Relaxed structures from a DFT study of OH adsorbed on AlN(0001), with NH2 on three in four of the top Al atoms and NH3 on the rest

They can include metastable forms and reference structures, such as a clean host or a free molecule. Learned potentials proposed many of the starting structures, and made any amorphous part.

A slab (Al48H37N60O, net moment 1 μB), relaxed in r2SCAN+rVV10 with the first 57 atoms held:
146
Lattice="10.7517 0 0 -5.3759 9.3113 0 0 0 29" pbc="T T F"
H 1.787 0.009 5
H -0.886 1.552 5
H 1.786 3.095 5
H 7.163 3.113 5
H 4.49 4.656 5
H 1.787 6.216 5
H 7.163 6.199 5
H -0.885 7.759 5
H 1.787 9.303 5
N 7.169 0.002 6.022
N 4.48 1.552 6.023
N 9.854 1.552 6.022
N 1.793 3.106 6.022
N 7.169 3.103 6.022
N -0.896 4.656 6.023
N 4.478 4.656 6.022
N -3.583 6.209 6.023
N 1.793 6.206 6.022
N -0.897 7.76 6.023
N 4.48 7.759 6.023
N -3.583 9.31 6.023
Al 3.621 0.063 6.587
Al 0.896 1.552 6.617
Al 6.199 1.552 6.587
Al 3.62 3.041 6.587
Al -1.755 3.167 6.587
Al 0.823 4.656 6.587
Al 6.272 4.656 6.617
Al -1.755 6.144 6.587
Al 3.62 6.271 6.587
Al 0.896 7.76 6.617
Al 6.199 7.759 6.587
Al 3.621 9.248 6.587
N 3.584 0 8.482
N 8.96 0 8.482
N 0.896 1.552 8.482
N 6.272 1.552 8.482
N -1.792 3.104 8.482
N 3.584 3.104 8.482
N 0.896 4.656 8.482
N 6.272 4.656 8.482
N -1.792 6.207 8.482
N 3.584 6.207 8.482
N -4.48 7.759 8.482
N 0.896 7.759 8.482
Al 1.792 0 9.07
Al 7.168 0 9.07
Al -0.896 1.552 9.07
Al 4.48 1.552 9.07
Al 1.792 3.104 9.07
Al 7.168 3.104 9.07
Al -0.896 4.656 9.07
Al 4.48 4.656 9.07
Al -3.584 6.207 9.07
Al 1.792 6.207 9.07
Al -0.896 7.759 9.07
Al 4.48 7.759 9.07
N 1.788 0.005 10.947
N 1.787 3.103 10.948
N 1.796 6.212 10.95
N 7.162 6.203 10.948
N -0.89 7.76 10.944
N 7.169 -0.001 10.954
N -0.894 1.549 10.952
N 4.482 1.553 10.958
N 7.167 3.107 10.954
N -0.897 4.654 10.956
N 4.484 4.654 10.952
N 4.48 7.757 10.954
Al -1.798 6.214 11.549
Al 0.894 1.554 11.577
Al 6.278 1.554 11.568
Al 3.577 3.109 11.563
Al 8.958 3.096 11.567
Al 0.901 4.661 11.559
Al 6.27 4.654 11.585
Al 3.59 6.205 11.575
Al -4.48 7.761 11.563
Al 0.899 7.759 11.571
Al -1.796 9.306 11.552
Al 3.588 9.307 11.574
N 3.566 3.1 13.444
N 0.894 4.671 13.44
N -1.796 6.222 13.425
N -4.471 7.765 13.437
N 0.9 7.76 13.447
N -1.797 9.305 13.429
N 0.891 1.558 13.453
N 6.275 1.555 13.46
N -1.787 3.099 13.455
N 6.272 4.653 13.467
N 3.594 6.195 13.458
N 3.588 9.302 13.459
Al 4.472 1.547 13.97
Al -0.902 4.67 13.962
Al 1.787 0.006 14.056
Al 9.855 1.539 14.085
Al 1.769 3.11 14.074
Al 7.174 3.112 14.096
Al 4.481 4.638 14.09
Al -3.588 6.218 14.055
Al 1.804 6.213 14.063
Al 4.487 7.746 14.069
Al -0.89 7.764 14.053
Al 1.797 9.305 14.06
N 7.131 0.031 15.92
N 1.857 0.155 15.921
N 9.832 1.507 15.933
N 4.371 1.558 15.906
N 1.588 3.232 15.916
N 7.301 3.197 15.942
N 4.54 4.45 15.941
N -0.914 4.755 15.9
N 1.912 6.177 15.912
N 7.135 6.184 15.913
N -0.842 7.724 15.917
N 4.558 7.734 15.94
H 1.081 0.735 16.237
H 3.466 1.101 16.16
H 4.409 2.556 16.201
H 1.812 4.173 16.25
H -1.783 4.32 16.231
H -0.893 5.749 16.188
H 5.243 7.03 16.238
H 4.979 8.617 16.214
H 5.127 1.026 16.329
H -0.102 4.234 16.255
H 7.235 5.23 16.26
H 2.765 6.584 16.286
H 0.032 8.103 16.278
H 7.104 0.907 16.425
H 7.988 2.575 16.352
H 3.677 4.701 16.407
H 5.276 4.978 16.397
H -1.575 8.244 16.386
H -3.614 8.605 16.445
H 9.318 0.861 16.514
H -0.422 2.186 16.494
H 1.997 2.557 16.548
H 6.472 3.239 16.52
H 1.148 6.419 16.529
H -2.994 6.759 16.466
H 2.142 8.629 16.524
H 3.73 7.9 17.578
O 3.215 8.199 18.365
H 3.393 7.552 19.052

A slab (Al48H37N60O, net moment 1 μB), relaxed in r2SCAN+rVV10 with the first 57 atoms held:
146
Lattice="10.7517 0 0 -5.3759 9.3113 0 0 0 29" pbc="T T F"
H 1.787 0.009 5
H -0.886 1.552 5
H 1.786 3.095 5
H 7.163 3.113 5
H 4.49 4.656 5
H 1.787 6.216 5
H 7.163 6.199 5
H -0.885 7.759 5
H 1.787 9.303 5
N 7.169 0.002 6.022
N 4.48 1.552 6.023
N 9.854 1.552 6.022
N 1.793 3.106 6.022
N 7.169 3.103 6.022
N -0.896 4.656 6.023
N 4.478 4.656 6.022
N -3.583 6.209 6.023
N 1.793 6.206 6.022
N -0.897 7.76 6.023
N 4.48 7.759 6.023
N -3.583 9.31 6.023
Al 3.621 0.063 6.587
Al 0.896 1.552 6.617
Al 6.199 1.552 6.587
Al 3.62 3.041 6.587
Al -1.755 3.167 6.587
Al 0.823 4.656 6.587
Al 6.272 4.656 6.617
Al -1.755 6.144 6.587
Al 3.62 6.271 6.587
Al 0.896 7.76 6.617
Al 6.199 7.759 6.587
Al 3.621 9.248 6.587
N 3.584 0 8.482
N 8.96 0 8.482
N 0.896 1.552 8.482
N 6.272 1.552 8.482
N -1.792 3.104 8.482
N 3.584 3.104 8.482
N 0.896 4.656 8.482
N 6.272 4.656 8.482
N -1.792 6.207 8.482
N 3.584 6.207 8.482
N -4.48 7.759 8.482
N 0.896 7.759 8.482
Al 1.792 0 9.07
Al 7.168 0 9.07
Al -0.896 1.552 9.07
Al 4.48 1.552 9.07
Al 1.792 3.104 9.07
Al 7.168 3.104 9.07
Al -0.896 4.656 9.07
Al 4.48 4.656 9.07
Al -3.584 6.207 9.07
Al 1.792 6.207 9.07
Al -0.896 7.759 9.07
Al 4.48 7.759 9.07
N 1.788 0.006 10.944
N 1.794 6.21 10.95
N 7.163 6.202 10.947
N -0.89 7.757 10.948
N 1.789 9.309 10.95
N -0.893 1.549 10.952
N 4.48 1.556 10.955
N 1.786 3.103 10.951
N 7.168 3.109 10.953
N -0.895 4.653 10.957
N 4.485 4.654 10.952
N 4.479 7.758 10.959
Al -1.796 9.309 11.543
Al 8.955 0.002 11.568
Al 0.894 1.553 11.582
Al 6.279 1.555 11.563
Al 3.576 3.11 11.564
Al 8.96 3.097 11.571
Al 0.901 4.66 11.569
Al 6.271 4.655 11.589
Al -1.798 6.207 11.552
Al 3.584 6.199 11.569
Al -4.473 7.76 11.558
Al 0.902 7.758 11.574
N 6.274 1.559 13.445
N 3.566 3.103 13.447
N -1.8 6.211 13.432
N -4.469 7.763 13.433
N -1.795 9.306 13.418
N 0.896 1.552 13.46
N -1.784 3.096 13.455
N 0.9 4.673 13.453
N 6.272 4.656 13.47
N 3.591 6.195 13.455
N 0.898 7.758 13.452
N 3.573 9.305 13.452
Al 4.474 1.549 13.962
Al -0.898 4.667 13.989
Al -0.898 7.751 14.006
Al 4.489 7.754 13.977
Al 1.797 0.004 14.066
Al 7.156 0.004 14.085
Al 9.859 1.537 14.091
Al 1.771 3.11 14.083
Al 7.176 3.107 14.091
Al 4.483 4.637 14.087
Al -3.585 6.213 14.087
Al 1.803 6.222 14.093
N 7.006 0.034 15.932
N 1.883 0.089 15.926
N 9.878 1.354 15.931
N 4.418 1.536 15.896
N 1.593 3.148 15.922
N 7.257 3.179 15.933
N 4.518 4.464 15.931
N -0.943 4.621 15.905
N 7.075 6.233 15.941
N 1.89 6.371 15.935
N 4.592 7.731 15.908
N -0.869 7.871 15.877
H 5.213 0.994 16.244
H 3.525 1.089 16.185
H 4.489 2.51 16.218
H -0.205 3.967 16.192
H -1.857 4.226 16.168
H 5.438 7.179 16.176
H -0.008 8.321 16.193
H 4.696 8.707 16.219
H 1.042 0.561 16.252
H 7.066 5.267 16.263
H 3.734 7.331 16.293
H -1.638 8.329 16.346
H 7.178 0.89 16.437
H 9.035 1.065 16.403
H 1.73 4.021 16.413
H 3.649 4.257 16.402
H 2.529 5.759 16.424
H -3.526 8.502 16.398
H 1.983 8.544 16.441
H -0.367 2.017 16.5
H 1.896 2.385 16.511
H 7.9 2.615 16.466
H 6.409 3.341 16.46
H 5.055 5.106 16.5
H -0.825 5.485 16.464
H 1.05 6.454 16.499
H -2.905 6.636 16.467
O -0.973 6.621 17.74
H -0.434 7.273 18.203
